Relaxed structures: Pm-3m Cu3Au(100) on Pnma Sr2Si(001)

6 cells of Cu3Au(100) on 2 of Sr2Si(001), with [011] along [010]; the film is strained by +2.4% and −2.8% in the plane and +0.3% along its normal. The learned potential PET-MAD placed the film on the substrate, for up to three pairs of terminations. DFT then relaxed up to 6 Å on each side of the interface, with the rest of the substrate held and the rest of the film rigid, and the same atoms of each slab alone.

The interface (24 Au, 72 Cu, 20 Si and 40 Sr atoms), relaxed in r2SCAN+rVV10:
156
Lattice="5.1204 0 0 0 16.1815 0 0 0 50.4" pbc="T T F"
Sr 3.841 3.73 6.721
Sr 3.841 11.821 6.721
Sr 1.273 7.057 7.353
Sr 1.273 15.148 7.353
Si 1.279 2.076 7.501
Si 1.279 10.166 7.501
Sr 3.838 1.156 9.089
Si 3.834 6.065 9.142
Sr 3.838 9.247 9.089
Si 3.834 14.156 9.142
Sr 1.278 4.011 9.933
Sr 1.278 12.102 9.933
Sr 1.283 8.001 11.385
Sr 1.283 16.092 11.385
Si 3.84 2.051 12.093
Si 3.84 10.142 12.093
Sr 3.84 5.275 12.33
Sr 3.84 13.366 12.33
Sr 1.28 2.816 13.819
Sr 1.28 10.907 13.819
Si 1.28 6.04 14.056
Si 1.28 14.13 14.056
Sr 3.84 0.155 14.751
Sr 3.84 8.246 14.751
Sr 3.84 4.2 16.178
Sr 3.84 12.291 16.178
Si 1.28 1.994 16.873
Si 1.28 10.085 16.873
Sr 1.28 6.861 17.11
Sr 1.28 14.952 17.11
Sr 3.84 1.23 18.599
Sr 3.84 9.32 18.599
Si 3.84 6.096 18.836
Si 3.84 14.187 18.836
Sr 1.28 3.891 19.531
Sr 1.28 11.981 19.531
Sr 1.28 7.936 20.958
Sr 1.28 16.027 20.958
Si 3.84 2.051 21.653
Si 3.84 10.142 21.653
Sr 3.84 5.275 21.89
Sr 3.84 13.366 21.89
Sr 1.28 2.816 23.379
Sr 1.28 10.907 23.379
Si 1.28 6.04 23.616
Si 1.28 14.13 23.616
Sr 3.841 0.165 24.314
Sr 3.839 8.232 24.295
Sr 3.834 12.372 25.581
Sr 3.834 4.172 25.656
Si 1.322 9.876 26.213
Si 1.269 1.915 26.28
Sr 1.285 6.877 27.018
Sr 1.274 15.078 27.11
Sr 3.893 9.248 28.114
Sr 3.828 1.147 28.221
Sr 1.28 11.834 28.538
Sr 1.233 3.706 28.8
Si 3.837 14.045 28.831
Si 3.851 6.027 28.949
Cu 3.861 4.007 30.354
Cu 0.176 7.305 30.482
Cu 2.844 7.833 30.476
Cu 0.001 15.435 30.48
Cu 2.545 15.454 30.48
Cu 2.058 5.652 30.566
Cu 2.635 12.932 30.728
Cu 5.05 12.914 30.733
Cu 0.009 1.842 30.81
Cu 2.564 1.853 30.812
Cu 5.083 10.031 30.773
Cu 2.539 10.23 30.758
Au 1.281 3.581 32.257
Au 3.856 5.979 32.442
Cu 1.286 0.607 32.515
Au 1.319 8.68 32.468
Cu 1.277 11.501 32.488
Au 1.284 14.179 32.539
Au 3.845 0.503 32.558
Cu 3.844 3.24 32.635
Cu 3.883 8.705 32.574
Au 3.851 11.458 32.565
Cu 3.845 14.119 32.648
Cu 1.259 6.112 32.753
Cu 0.04 1.993 34.337
Cu 2.535 1.988 34.341
Cu 2.575 4.648 34.363
Cu 5.119 4.641 34.369
Cu 2.601 7.394 34.394
Cu 5.103 7.405 34.398
Cu 0.038 10.069 34.361
Cu 2.565 10.061 34.363
Cu 0.019 12.767 34.408
Cu 2.554 12.761 34.404
Cu 0.026 15.475 34.428
Cu 2.552 15.472 34.429
Cu 1.291 0.63 36.237
Au 3.851 0.63 36.237
Au 1.291 3.327 36.237
Cu 3.851 3.327 36.237
Cu 1.291 6.024 36.237
Au 3.851 6.024 36.237
Au 1.291 8.72 36.237
Cu 3.851 8.72 36.237
Cu 1.291 11.417 36.237
Au 3.851 11.417 36.237
Au 1.291 14.114 36.237
Cu 3.851 14.114 36.237
Cu 0.011 1.978 38.105
Cu 2.571 1.978 38.105
Cu 0.011 4.675 38.105
Cu 2.571 4.675 38.105
Cu 0.011 7.372 38.105
Cu 2.571 7.372 38.105
Cu 0.011 10.069 38.105
Cu 2.571 10.069 38.105
Cu 0.011 12.766 38.105
Cu 2.571 12.766 38.105
Cu 0.011 15.463 38.105
Cu 2.571 15.463 38.105
Cu 1.292 0.629 39.962
Au 3.852 0.629 39.951
Au 1.292 3.326 39.951
Cu 3.853 3.326 39.962
Cu 1.292 6.023 39.962
Au 3.852 6.023 39.951
Au 1.292 8.72 39.951
Cu 3.853 8.72 39.962
Cu 1.292 11.417 39.962
Au 3.852 11.417 39.951
Au 1.292 14.114 39.951
Cu 3.853 14.114 39.962
Cu 0.012 1.978 41.816
Cu 2.576 1.98 41.816
Cu 0.015 4.677 41.816
Cu 2.572 4.675 41.816
Cu 0.012 7.372 41.816
Cu 2.576 7.374 41.816
Cu 0.015 10.071 41.816
Cu 2.572 10.068 41.816
Cu 0.012 12.765 41.816
Cu 2.576 12.768 41.816
Cu 0.015 15.465 41.816
Cu 2.572 15.462 41.816
Cu 1.294 0.63 43.542
Cu 3.855 3.326 43.542
Cu 1.294 6.023 43.542
Cu 3.855 8.72 43.542
Cu 1.294 11.417 43.542
Cu 3.855 14.114 43.542
Au 3.854 0.628 43.682
Au 1.293 3.325 43.682
Au 3.854 6.022 43.682
Au 1.293 8.719 43.682
Au 3.854 11.416 43.682
Au 1.293 14.113 43.682

The strained slab of Pm-3m Cu3Au(100) alone (24 Au and 72 Cu atoms), relaxed in r2SCAN+rVV10:
96
Lattice="5.1204 0 0 0 16.1815 0 0 0 26.88" pbc="T T F"
Cu 0.01 1.98 6.951
Cu 2.571 1.98 6.951
Cu 0.011 4.677 6.951
Cu 2.571 4.677 6.951
Cu 0.01 7.374 6.951
Cu 2.571 7.374 6.951
Cu 0.011 10.071 6.951
Cu 2.571 10.071 6.951
Cu 0.01 12.768 6.951
Cu 2.571 12.768 6.951
Cu 0.011 15.465 6.951
Cu 2.571 15.465 6.951
Cu 1.289 0.632 8.747
Cu 3.85 3.329 8.747
Cu 1.289 6.026 8.747
Cu 3.85 8.723 8.747
Cu 1.289 11.42 8.747
Cu 3.85 14.117 8.747
Au 3.85 0.632 8.769
Au 1.29 3.329 8.769
Au 3.85 6.026 8.769
Au 1.29 8.722 8.769
Au 3.85 11.419 8.769
Au 1.29 14.116 8.769
Cu 0.007 1.983 10.629
Cu 2.568 1.981 10.63
Cu 0.008 4.678 10.63
Cu 2.567 4.68 10.629
Cu 0.007 7.377 10.629
Cu 2.568 7.375 10.63
Cu 0.008 10.072 10.63
Cu 2.567 10.074 10.629
Cu 0.007 12.771 10.629
Cu 2.568 12.769 10.63
Cu 0.008 15.466 10.63
Cu 2.567 15.467 10.629
Cu 1.29 0.634 12.484
Au 3.85 0.634 12.484
Au 1.29 3.331 12.484
Cu 3.85 3.331 12.484
Cu 1.29 6.028 12.484
Au 3.85 6.028 12.484
Au 1.29 8.725 12.484
Cu 3.85 8.725 12.484
Cu 1.29 11.421 12.484
Au 3.85 11.421 12.484
Au 1.29 14.118 12.484
Cu 3.85 14.118 12.484
Cu 0.01 1.982 14.352
Cu 2.57 1.982 14.352
Cu 0.01 4.679 14.352
Cu 2.57 4.679 14.352
Cu 0.01 7.376 14.352
Cu 2.57 7.376 14.352
Cu 0.01 10.073 14.352
Cu 2.57 10.073 14.352
Cu 0.01 12.77 14.352
Cu 2.57 12.77 14.352
Cu 0.01 15.467 14.352
Cu 2.57 15.467 14.352
Cu 1.291 0.634 16.208
Au 3.851 0.633 16.197
Au 1.291 3.33 16.197
Cu 3.852 3.331 16.208
Cu 1.291 6.028 16.208
Au 3.851 6.027 16.197
Au 1.291 8.724 16.197
Cu 3.852 8.724 16.208
Cu 1.291 11.421 16.208
Au 3.851 11.421 16.197
Au 1.291 14.118 16.197
Cu 3.852 14.118 16.208
Cu 0.011 1.982 18.062
Cu 2.575 1.984 18.062
Cu 0.014 4.681 18.062
Cu 2.571 4.679 18.062
Cu 0.011 7.376 18.062
Cu 2.575 7.378 18.062
Cu 0.014 10.075 18.062
Cu 2.571 10.073 18.062
Cu 0.011 12.77 18.062
Cu 2.575 12.772 18.062
Cu 0.014 15.469 18.062
Cu 2.571 15.466 18.062
Cu 1.293 0.634 19.788
Cu 3.853 3.331 19.788
Cu 1.293 6.028 19.788
Cu 3.853 8.724 19.788
Cu 1.293 11.421 19.788
Cu 3.853 14.118 19.788
Au 3.852 0.632 19.929
Au 1.292 3.329 19.929
Au 3.852 6.026 19.929
Au 1.292 8.723 19.929
Au 3.852 11.42 19.929
Au 1.292 14.117 19.929

The interface (24 Au, 72 Cu, 20 Si and 40 Sr atoms), relaxed in r2SCAN+rVV10:
156
Lattice="5.1204 0 0 0 16.1815 0 0 0 50.4" pbc="T T F"
Sr 3.841 3.73 6.662
Sr 3.841 11.821 6.662
Sr 1.273 7.057 7.294
Sr 1.273 15.148 7.294
Si 1.279 2.076 7.442
Si 1.279 10.166 7.442
Sr 3.838 1.156 9.03
Sr 3.838 9.247 9.03
Si 3.834 6.065 9.083
Si 3.834 14.156 9.083
Sr 1.278 4.011 9.874
Sr 1.278 12.102 9.874
Sr 1.283 8.001 11.326
Sr 1.283 16.092 11.326
Si 3.84 2.051 12.034
Si 3.84 10.142 12.034
Sr 3.84 5.275 12.271
Sr 3.84 13.366 12.271
Sr 1.28 2.816 13.76
Sr 1.28 10.907 13.76
Si 1.28 6.04 13.997
Si 1.28 14.13 13.997
Sr 3.84 0.155 14.692
Sr 3.84 8.246 14.692
Sr 3.84 4.2 16.119
Sr 3.84 12.291 16.119
Si 1.28 1.994 16.814
Si 1.28 10.085 16.814
Sr 1.28 6.861 17.051
Sr 1.28 14.952 17.051
Sr 3.84 1.23 18.54
Sr 3.84 9.32 18.54
Si 3.84 6.096 18.777
Si 3.84 14.187 18.777
Sr 1.28 3.891 19.472
Sr 1.28 11.981 19.472
Sr 1.28 7.936 20.899
Sr 1.28 16.027 20.899
Si 3.84 2.051 21.594
Si 3.84 10.142 21.594
Sr 3.84 5.275 21.831
Sr 3.84 13.366 21.831
Sr 1.28 2.816 23.32
Sr 1.28 10.907 23.32
Si 1.28 6.04 23.557
Si 1.28 14.13 23.557
Sr 3.831 8.252 24.248
Sr 3.854 0.159 24.255
Sr 3.779 4.17 25.587
Sr 3.918 12.269 25.586
Si 1.235 1.831 26.201
Si 1.336 9.912 26.192
Sr 1.264 6.902 26.862
Sr 1.315 14.999 26.898
Sr 3.764 1.066 28.242
Sr 3.938 9.134 28.233
Sr 1.532 11.826 28.544
Sr 1.054 3.764 28.552
Si 3.76 5.906 28.689
Si 3.946 13.987 28.709
Au 0.088 7.15 30.462
Au 2.537 15.256 30.475
Cu 2.623 7.198 30.577
Cu 0 15.294 30.579
Au 2.831 4.507 30.74
Au 0.097 1.816 30.814
Au 2.548 9.912 30.815
Au 4.952 12.615 30.757
Cu 2.639 1.801 30.974
Cu 0.004 9.892 30.967
Cu 0.212 4.534 31.138
Cu 2.45 12.633 31.106
Cu 1.339 0.341 32.544
Cu 1.3 8.432 32.535
Cu 3.898 0.363 32.584
Cu 3.967 5.94 32.639
Cu 1.462 5.953 32.616
Cu 3.864 8.451 32.577
Cu 1.195 14.037 32.618
Cu 3.801 14.032 32.644
Cu 3.944 3.144 32.683
Cu 1.436 3.163 32.68
Cu 3.825 11.239 32.679
Cu 1.219 11.266 32.672
Au 0.086 1.777 34.464
Cu 2.64 1.79 34.462
Cu 0.09 4.512 34.456
Au 2.651 4.528 34.502
Au 0.073 7.211 34.504
Cu 2.631 7.215 34.501
Cu 0.008 9.881 34.453
Au 2.561 9.868 34.46
Cu 2.56 12.601 34.461
Au 5.119 12.617 34.503
Cu 0.016 15.303 34.501
Au 2.575 15.301 34.507
Cu 1.324 0.461 36.343
Cu 3.884 0.461 36.343
Cu 1.324 3.158 36.343
Cu 3.884 3.158 36.343
Cu 1.324 5.855 36.343
Cu 3.884 5.855 36.343
Cu 1.324 8.552 36.343
Cu 3.884 8.552 36.343
Cu 1.324 11.249 36.343
Cu 3.884 11.249 36.343
Cu 1.324 13.945 36.343
Cu 3.884 13.945 36.343
Au 0.044 1.809 38.211
Cu 2.604 1.809 38.211
Cu 0.044 4.506 38.211
Au 2.604 4.506 38.211
Au 0.044 7.203 38.211
Cu 2.604 7.203 38.211
Cu 0.044 9.9 38.211
Au 2.604 9.9 38.211
Au 0.044 12.597 38.211
Cu 2.604 12.597 38.211
Cu 0.044 15.294 38.211
Au 2.604 15.294 38.211
Cu 1.323 0.459 40.066
Cu 3.882 0.462 40.067
Cu 1.322 3.159 40.067
Cu 3.884 3.156 40.066
Cu 1.323 5.853 40.066
Cu 3.882 5.856 40.067
Cu 3.884 8.55 40.066
Cu 1.322 8.553 40.067
Cu 1.323 11.247 40.066
Cu 3.882 11.25 40.067
Cu 1.322 13.947 40.067
Cu 3.884 13.944 40.066
Au 0.044 1.808 41.928
Cu 2.604 1.807 41.948
Cu 0.044 4.504 41.948
Au 2.605 4.505 41.928
Au 0.044 7.202 41.928
Cu 2.604 7.201 41.948
Cu 0.044 9.898 41.948
Au 2.605 9.898 41.928
Au 0.044 12.595 41.928
Cu 2.604 12.595 41.948
Cu 0.044 15.292 41.948
Au 2.605 15.292 41.928
Cu 1.326 0.46 43.745
Cu 3.886 0.46 43.745
Cu 1.326 3.156 43.745
Cu 3.886 3.157 43.745
Cu 1.326 5.854 43.745
Cu 3.886 5.853 43.745
Cu 1.326 8.55 43.745
Cu 3.886 8.55 43.745
Cu 1.326 11.247 43.745
Cu 3.886 11.247 43.745
Cu 1.326 13.944 43.745
Cu 3.886 13.944 43.745

The strained slab of Pm-3m Cu3Au(100) alone (24 Au and 72 Cu atoms), relaxed in r2SCAN+rVV10:
96
Lattice="5.1204 0 0 0 16.1815 0 0 0 26.88" pbc="T T F"
Au 0.048 1.807 6.951
Au 2.609 4.504 6.951
Au 0.048 7.201 6.951
Au 2.609 9.898 6.951
Au 0.048 12.595 6.951
Au 2.609 15.292 6.951
Cu 2.609 1.807 7.09
Cu 0.049 4.504 7.09
Cu 2.609 7.201 7.09
Cu 0.049 9.898 7.09
Cu 2.609 12.595 7.09
Cu 0.049 15.292 7.09
Cu 1.328 0.458 8.817
Cu 3.887 0.46 8.817
Cu 1.327 3.157 8.817
Cu 3.888 3.155 8.817
Cu 1.328 5.852 8.817
Cu 3.887 5.854 8.817
Cu 3.888 8.549 8.817
Cu 1.327 8.551 8.817
Cu 1.328 11.246 8.817
Cu 3.887 11.248 8.817
Cu 1.327 13.944 8.817
Cu 3.888 13.943 8.817
Au 0.049 1.808 10.681
Cu 2.608 1.808 10.673
Cu 0.048 4.505 10.673
Au 2.609 4.505 10.681
Au 0.049 7.202 10.681
Cu 2.608 7.202 10.673
Cu 0.048 9.899 10.673
Au 2.609 9.899 10.681
Au 0.049 12.596 10.681
Cu 2.608 12.596 10.673
Cu 0.048 15.293 10.673
Au 2.609 15.293 10.681
Cu 1.327 0.46 12.527
Cu 3.887 0.46 12.527
Cu 1.327 3.157 12.527
Cu 3.887 3.157 12.527
Cu 1.327 5.854 12.527
Cu 3.887 5.854 12.527
Cu 1.327 8.551 12.527
Cu 3.887 8.551 12.527
Cu 1.327 11.248 12.527
Cu 3.887 11.248 12.527
Cu 1.327 13.945 12.527
Cu 3.887 13.945 12.527
Au 0.047 1.809 14.395
Cu 2.607 1.809 14.395
Cu 0.047 4.506 14.395
Au 2.607 4.506 14.395
Au 0.047 7.203 14.395
Cu 2.607 7.203 14.395
Cu 0.047 9.899 14.395
Au 2.607 9.899 14.395
Au 0.047 12.596 14.395
Cu 2.607 12.596 14.395
Cu 0.047 15.293 14.395
Au 2.607 15.293 14.395
Cu 1.326 0.459 16.25
Cu 3.886 3.155 16.25
Cu 1.326 5.852 16.25
Cu 3.886 8.549 16.25
Cu 1.326 11.246 16.25
Cu 3.886 13.943 16.25
Cu 3.885 0.462 16.25
Cu 1.325 3.158 16.25
Cu 3.885 5.855 16.25
Cu 1.325 8.552 16.25
Cu 3.885 11.249 16.25
Cu 1.325 13.946 16.25
Au 0.047 1.807 18.112
Cu 2.607 1.807 18.132
Cu 0.047 4.504 18.132
Au 2.607 4.504 18.112
Au 0.047 7.201 18.112
Cu 2.607 7.201 18.132
Cu 0.047 9.898 18.132
Au 2.607 9.898 18.112
Au 0.047 12.595 18.112
Cu 2.607 12.594 18.132
Cu 0.047 15.291 18.132
Au 2.607 15.292 18.112
Cu 1.329 0.459 19.929
Cu 3.889 0.459 19.928
Cu 1.329 3.156 19.928
Cu 3.889 3.156 19.929
Cu 1.329 5.853 19.929
Cu 3.889 5.853 19.928
Cu 1.329 8.55 19.928
Cu 3.889 8.55 19.929
Cu 1.329 11.247 19.929
Cu 3.889 11.247 19.928
Cu 1.329 13.944 19.928
Cu 3.889 13.944 19.929
